Relaxed structures: Pbcm CaNb2O4(100) on F-43m GaAs(110)

1 cell of CaNb2O4(100) on 3 of GaAs(110), with [001] along [001]; the film is strained by +0.9% and −3.1% in the plane and +0.8% along its normal. The learned potential PET-MAD placed the film on the substrate, for up to three pairs of terminations. DFT then relaxed up to 6 Å on each side of the interface, with the rest of the substrate held and the rest of the film rigid, and the same atoms of each slab alone.

The strained slab of Pbcm CaNb2O4(100) alone (20 Ca, 40 Nb and 80 O atoms), relaxed in r2SCAN+rVV10:
140
Lattice="0 5.6497 0 -11.9848 0 0 0 0 40.32" pbc="T T F"
Nb -8.269 2.106 6.746
Nb -8.269 4.931 6.746
O -9.564 0.693 7.477
O -6.936 0.694 7.52
O -9.601 3.518 7.52
O -6.973 3.518 7.476
Ca -5.207 0.693 9.072
Ca -11.33 3.518 9.072
Nb -8.307 0.693 9.187
Nb -8.23 3.518 9.187
O -9.622 2.136 10.046
O -6.916 2.076 10.046
O -3.624 2.114 10.012
O -0.928 2.097 10.013
O -9.622 4.901 10.046
O -3.624 4.922 10.012
O -0.928 4.939 10.012
O -6.916 4.961 10.046
Nb -2.315 0.693 10.766
Nb -2.237 3.518 10.766
Ca -11.234 0.693 10.989
Ca -5.304 3.518 10.989
Nb -8.269 2.106 11.74
Nb -8.269 4.931 11.741
O -1.023 0.693 12.446
O -3.529 3.519 12.445
O -3.57 0.693 12.479
O -0.982 3.518 12.479
O -9.592 0.694 12.573
O -6.987 0.694 12.605
O -9.551 3.518 12.605
O -6.946 3.518 12.573
Nb -2.277 2.106 13.326
Nb -2.276 4.931 13.327
Ca -5.234 0.687 14.065
Ca -11.307 3.517 14.068
Nb -8.313 0.696 14.254
Nb -8.225 3.516 14.253
O -3.623 2.134 15.028
O -0.929 2.077 15.031
O -3.627 4.909 15.031
O -0.928 4.952 15.032
O -9.615 2.135 15.108
O -6.923 2.077 15.11
O -9.62 4.913 15.106
O -6.919 4.95 15.108
Nb -2.32 0.695 15.885
Nb -2.232 3.516 15.886
Ca -11.229 0.688 16.073
Ca -5.312 3.515 16.072
Nb -8.27 2.107 16.813
Nb -8.268 4.931 16.812
O -0.999 0.692 17.547
O -3.554 3.52 17.543
O -3.593 0.691 17.573
O -0.96 3.521 17.575
O -9.585 0.693 17.654
O -6.992 0.692 17.684
O -9.548 3.524 17.683
O -6.953 3.52 17.656
Nb -2.277 2.106 18.417
Nb -2.276 4.931 18.418
Ca -5.234 0.687 19.156
Ca -11.307 3.517 19.159
Nb -8.313 0.696 19.344
Nb -8.225 3.516 19.344
O -3.623 2.134 20.119
O -0.929 2.077 20.122
O -3.627 4.909 20.122
O -0.928 4.952 20.123
O -9.615 2.135 20.199
O -6.923 2.077 20.201
O -9.62 4.913 20.197
O -6.919 4.95 20.199
Nb -2.32 0.695 20.976
Nb -2.232 3.516 20.977
Ca -11.229 0.688 21.163
Ca -5.312 3.515 21.163
Nb -8.27 2.107 21.904
Nb -8.268 4.931 21.903
O -0.999 0.692 22.638
O -3.554 3.52 22.634
O -9.585 0.693 22.745
O -3.593 0.691 22.663
O -6.953 3.52 22.747
O -0.96 3.521 22.666
O -6.992 0.692 22.775
O -9.548 3.524 22.774
Nb -2.277 2.106 23.508
Nb -2.276 4.931 23.509
Ca -5.234 0.687 24.247
Ca -11.307 3.517 24.25
Nb -8.313 0.696 24.435
Nb -8.225 3.516 24.435
O -3.623 2.134 25.21
O -0.929 2.077 25.213
O -3.627 4.909 25.213
O -0.928 4.952 25.214
O -9.615 2.135 25.29
O -6.923 2.077 25.292
O -9.62 4.913 25.288
O -6.919 4.95 25.29
Nb -2.32 0.695 26.067
Nb -2.232 3.516 26.068
Ca -11.229 0.688 26.254
Ca -5.312 3.515 26.254
Nb -8.27 2.107 26.995
Nb -8.268 4.931 26.993
O -3.591 0.694 27.744
O -0.996 0.694 27.733
O -3.556 3.518 27.733
O -0.961 3.518 27.744
O -9.576 0.694 27.841
O -6.963 3.519 27.844
O -6.999 0.695 27.853
O -9.541 3.52 27.851
Nb -2.276 2.107 28.584
Nb -2.276 4.931 28.583
Ca -5.251 0.692 29.316
Ca -11.289 3.515 29.317
Nb -8.314 0.691 29.517
Nb -8.224 3.515 29.518
O -9.623 2.119 30.3
O -6.911 2.089 30.297
O -3.619 2.131 30.296
O -0.934 2.084 30.296
O -9.625 4.916 30.297
O -6.912 4.942 30.297
O -3.619 4.909 30.296
O -0.934 4.956 30.296
Nb -2.31 0.696 31.13
Nb -2.243 3.521 31.129
Ca -11.161 0.69 31.237
Ca -5.375 3.515 31.229
O -0.936 0.695 32.84
O -3.622 3.52 32.835
O -3.579 0.695 32.858
O -0.982 3.521 32.861
Nb -2.282 2.107 33.566
Nb -2.281 4.931 33.567

The interface (36 As, 20 Ca, 36 Ga, 40 Nb and 80 O atoms), relaxed in r2SCAN+rVV10:
212
Lattice="0 5.6497 0 -11.9848 0 0 0 0 64" pbc="T T F"
As -7.998 1.229 6.538
As -4.003 1.229 6.538
As -0.008 1.229 6.538
Ga -9.995 2.421 7.207
Ga -6 2.421 7.207
Ga -2.005 2.421 7.207
Ga -7.991 0.015 8.691
Ga -3.996 0.015 8.691
Ga -0.001 0.015 8.691
As -9.99 4.246 8.791
As -5.995 4.246 8.791
As -2 4.246 8.791
As -7.991 1.387 10.757
As -3.996 1.387 10.757
As -0.001 1.387 10.757
Ga -9.987 2.811 10.789
Ga -5.992 2.811 10.789
Ga -1.998 2.811 10.789
Ga -7.99 0 12.771
Ga -3.995 0 12.771
Ga 0 0 12.771
As -9.987 4.237 12.771
As -5.992 4.237 12.771
As -1.997 4.237 12.771
As -7.99 1.412 14.768
As -3.995 1.412 14.768
As 0 1.412 14.768
Ga -9.987 2.825 14.768
Ga -5.992 2.825 14.768
Ga -1.997 2.825 14.768
Ga -7.99 0 16.765
Ga -3.995 0 16.765
Ga 0 0 16.765
As -9.987 4.237 16.765
As -5.992 4.237 16.765
As -1.997 4.237 16.765
As -7.99 1.412 18.763
As -3.995 1.412 18.763
As 0 1.412 18.763
Ga -9.987 2.825 18.763
Ga -5.992 2.825 18.763
Ga -1.997 2.825 18.763
Ga -7.99 0 20.76
Ga -3.995 0 20.76
Ga 0 0 20.76
As -9.987 4.237 20.76
As -5.992 4.237 20.76
As -1.997 4.237 20.76
As -7.99 1.412 22.758
As -3.995 1.412 22.758
As 0 1.412 22.758
Ga -9.987 2.825 22.758
Ga -5.992 2.825 22.758
Ga -1.997 2.825 22.758
As -1.999 4.297 24.688
Ga -11.906 5.618 24.717
Ga -4.067 5.619 24.714
Ga -7.99 0.053 24.797
As -9.938 4.206 24.811
As -6.034 4.208 24.805
Ga -2.015 2.659 26.457
As -11.937 1.419 26.657
As -4.046 1.375 26.688
As -7.985 1.479 26.852
Ga -5.961 2.912 26.924
Ga -10.012 2.937 26.952
As -1.92 3.968 28.495
Ga -7.973 5.291 28.458
Ga -3.87 0.003 28.693
Ga -0.137 0.131 28.694
As -5.894 4.177 29.076
As -10.083 4.279 29.09
Nb -1.889 2.513 30.658
Nb -2.006 5.412 30.717
O -3.245 3.897 31.476
O -0.663 3.96 31.497
O -0.681 1.124 31.606
O -3.233 1.219 31.561
Ca -4.982 2.642 32.381
Ca -10.943 5.287 32.385
Nb -1.972 1.145 33.227
Nb -1.969 3.971 33.183
O -6.683 2.566 33.894
O -9.246 5.391 33.893
O -9.258 2.57 33.953
O -3.303 2.57 33.998
O -6.67 5.389 33.951
O -3.242 5.374 34.049
O -0.646 5.368 34.009
O -0.705 2.564 34.057
Nb -7.965 1.154 34.656
Nb -7.965 3.978 34.658
Ca -10.891 2.557 35.464
Ca -5.041 5.393 35.465
Nb -2.019 2.565 35.698
Nb -1.932 5.38 35.701
O -9.286 1.126 36.422
O -6.647 1.177 36.423
O -9.288 4.002 36.422
O -6.645 3.952 36.423
O -3.324 1.125 36.536
O -0.628 1.173 36.537
O -0.626 3.948 36.541
O -3.327 3.999 36.539
Nb -8.012 2.566 37.29
Nb -7.923 5.387 37.291
Ca -4.936 2.558 37.477
Ca -11.003 5.386 37.477
Nb -1.975 1.152 38.216
Nb -1.976 3.977 38.218
O -9.246 5.391 38.948
O -9.285 2.562 38.977
O -6.691 2.562 38.951
O -6.652 5.392 38.98
O -3.292 2.564 39.058
O -0.699 2.563 39.089
O -3.255 5.395 39.088
O -0.66 5.39 39.061
Nb -7.968 1.152 39.822
Nb -7.968 3.976 39.821
Ca -10.925 2.557 40.56
Ca -5.014 5.388 40.563
Nb -2.02 2.566 40.749
Nb -1.932 5.387 40.749
O -9.319 1.13 41.527
O -6.62 1.173 41.527
O -6.621 3.948 41.527
O -9.315 4.004 41.524
O -3.326 1.134 41.601
O -0.626 1.171 41.604
O -0.63 3.947 41.605
O -3.322 4.006 41.603
Nb -8.012 2.566 42.381
Nb -7.923 5.387 42.381
Ca -4.936 2.558 42.568
Ca -11.003 5.386 42.567
Nb -1.975 1.152 43.307
Nb -1.976 3.977 43.309
O -6.691 2.562 44.042
O -9.246 5.391 44.039
O -9.285 2.562 44.068
O -3.292 2.564 44.149
O -6.652 5.392 44.071
O -0.699 2.563 44.18
O -3.255 5.395 44.179
O -0.66 5.39 44.152
Nb -7.968 1.152 44.913
Nb -7.968 3.976 44.912
Ca -10.925 2.557 45.651
Ca -5.014 5.388 45.654
Nb -2.02 2.566 45.84
Nb -1.932 5.387 45.84
O -9.319 1.13 46.618
O -6.62 1.173 46.618
O -6.621 3.948 46.618
O -9.315 4.004 46.615
O -3.326 1.134 46.692
O -0.626 1.171 46.695
O -0.63 3.947 46.696
O -3.322 4.006 46.694
Nb -8.012 2.566 47.471
Nb -7.923 5.387 47.472
Ca -4.936 2.558 47.659
Ca -11.003 5.386 47.658
Nb -1.975 1.152 48.398
Nb -1.976 3.977 48.399
O -6.691 2.562 49.133
O -9.246 5.391 49.13
O -9.285 2.562 49.159
O -3.292 2.564 49.24
O -6.652 5.392 49.162
O -0.66 5.39 49.243
O -0.699 2.563 49.271
O -3.255 5.395 49.27
Nb -7.968 1.152 50.004
Nb -7.968 3.976 50.003
Ca -10.925 2.557 50.742
Ca -5.014 5.388 50.745
Nb -2.02 2.566 50.931
Nb -1.932 5.387 50.931
O -9.318 1.131 51.694
O -6.619 1.175 51.695
O -9.317 3.998 51.693
O -6.619 3.956 51.694
O -3.31 1.131 51.789
O -0.643 1.173 51.791
O -3.311 3.999 51.79
O -0.641 3.955 51.791
Nb -8.004 2.566 52.529
Nb -7.932 5.39 52.53
Ca -4.917 2.564 52.745
Ca -11.021 5.386 52.747
Nb -1.977 1.145 53.51
Nb -1.975 3.97 53.511
O -9.276 2.567 54.204
O -6.694 2.568 54.204
O -9.245 5.393 54.206
O -6.662 5.393 54.206
O -3.274 2.56 54.254
O -0.685 2.557 54.281
O -3.264 5.383 54.286
O -0.675 5.384 54.254
Nb -7.968 1.155 55.039
Nb -7.97 3.981 55.038
Ca -10.949 2.558 55.667
Ca -4.991 5.389 55.67
O -6.609 1.117 56.763
O -9.333 1.192 56.757
O -9.332 3.943 56.758
O -6.614 4.018 56.762
Nb -7.94 2.566 57.488
Nb -8.009 5.393 57.49

The strained slab of Pbcm CaNb2O4(100) alone (20 Ca, 40 Nb and 80 O atoms), relaxed in r2SCAN+rVV10:
140
Lattice="0 5.6497 0 -11.9848 0 0 0 0 43.2" pbc="T T F"
O -2.262 3.992 7.53
Nb -1.854 2.598 8.812
Nb -1.911 5.417 8.8
O -0.561 1.15 9.599
O -3.198 1.205 9.555
O -0.554 4.039 9.643
Ca -10.978 5.397 10.668
Ca -5.025 1.421 11.052
Nb -1.924 1.192 11.305
Nb -1.977 4.007 11.267
O -6.647 2.597 12.05
O -9.166 5.427 11.982
O -9.236 2.612 12.09
O -3.287 2.576 12.078
O -0.646 5.408 12.14
O -6.545 5.507 12.084
O -3.303 5.468 12.115
O -0.683 2.614 12.164
Nb -7.937 1.2 12.82
Nb -7.916 4.012 12.79
Ca -10.888 2.598 13.601
Ca -5.014 5.32 13.738
Nb -2.013 2.592 13.809
Nb -1.945 5.417 13.812
O -9.282 1.15 14.544
O -9.275 4.035 14.533
O -6.632 1.2 14.571
O -6.636 3.962 14.566
O -3.335 1.151 14.655
O -0.622 1.199 14.653
O -3.327 4.014 14.664
O -0.63 3.981 14.657
Nb -8.01 2.588 15.419
Nb -7.921 5.409 15.42
Ca -4.934 2.58 15.606
Ca -11.002 5.408 15.606
Nb -1.973 1.174 16.345
Nb -1.975 3.999 16.347
O -9.283 2.584 17.106
O -6.689 2.585 17.08
O -9.244 5.413 17.077
O -6.65 5.414 17.109
O -3.29 2.586 17.187
O -0.697 2.585 17.218
O -3.253 5.417 17.217
O -0.658 5.412 17.19
Nb -7.966 1.174 17.951
Nb -7.967 3.999 17.95
Ca -10.924 2.58 18.69
Ca -5.012 5.41 18.692
Nb -2.018 2.588 18.878
Nb -1.93 5.409 18.878
O -9.317 1.153 19.656
O -6.618 1.196 19.656
O -3.325 1.156 19.73
O -0.624 1.193 19.733
O -9.313 4.026 19.653
O -6.619 3.97 19.656
O -3.32 4.028 19.732
O -0.628 3.97 19.735
Nb -8.01 2.588 20.51
Nb -7.921 5.409 20.51
Ca -4.934 2.58 20.697
Ca -11.002 5.408 20.697
Nb -1.973 1.174 21.436
Nb -1.975 3.999 21.438
O -9.283 2.584 22.197
O -6.689 2.585 22.171
O -9.244 5.413 22.168
O -6.65 5.414 22.2
O -3.29 2.586 22.278
O -0.697 2.585 22.309
O -3.253 5.417 22.308
O -0.658 5.412 22.281
Nb -7.966 1.174 23.042
Nb -7.967 3.999 23.041
Ca -10.924 2.58 23.78
Ca -5.012 5.41 23.783
Nb -2.018 2.588 23.969
Nb -1.93 5.409 23.969
O -9.317 1.153 24.747
O -6.618 1.196 24.747
O -9.313 4.026 24.744
O -6.619 3.97 24.747
O -3.325 1.156 24.821
O -0.624 1.193 24.824
O -3.32 4.028 24.823
O -0.628 3.97 24.825
Nb -8.01 2.588 25.601
Nb -7.921 5.409 25.601
Ca -4.934 2.58 25.788
Ca -11.002 5.408 25.787
Nb -1.973 1.174 26.527
Nb -1.975 3.999 26.528
O -9.283 2.584 27.288
O -6.689 2.585 27.262
O -9.244 5.413 27.259
O -6.65 5.414 27.291
O -3.29 2.586 27.369
O -0.697 2.585 27.4
O -3.253 5.417 27.399
O -0.658 5.412 27.372
Nb -7.966 1.174 28.133
Nb -7.967 3.999 28.132
Ca -10.924 2.58 28.871
Ca -5.012 5.41 28.874
Nb -2.018 2.588 29.06
Nb -1.93 5.409 29.06
O -9.316 1.153 29.823
O -6.617 1.197 29.824
O -9.316 4.02 29.822
O -6.618 3.979 29.823
O -3.309 1.153 29.918
O -0.641 1.196 29.92
O -3.309 4.022 29.919
O -0.64 3.977 29.92
Nb -8.002 2.588 30.658
Nb -7.931 5.413 30.659
Ca -4.915 2.587 30.874
Ca -11.02 5.409 30.876
Nb -1.975 1.168 31.639
Nb -1.973 3.993 31.64
O -9.275 2.589 32.333
O -6.692 2.59 32.333
O -9.243 5.415 32.335
O -6.66 5.415 32.335
O -3.272 2.582 32.383
O -0.683 2.579 32.41
O -3.262 5.405 32.416
O -0.674 5.406 32.383
Nb -7.967 1.178 33.168
Nb -7.968 4.003 33.167
Ca -10.947 2.581 33.796
Ca -4.99 5.411 33.799
O -6.608 1.14 34.892
O -9.332 1.214 34.886
O -9.33 3.966 34.887
O -6.612 4.041 34.891
Nb -7.938 2.588 35.617
Nb -8.007 5.415 35.619
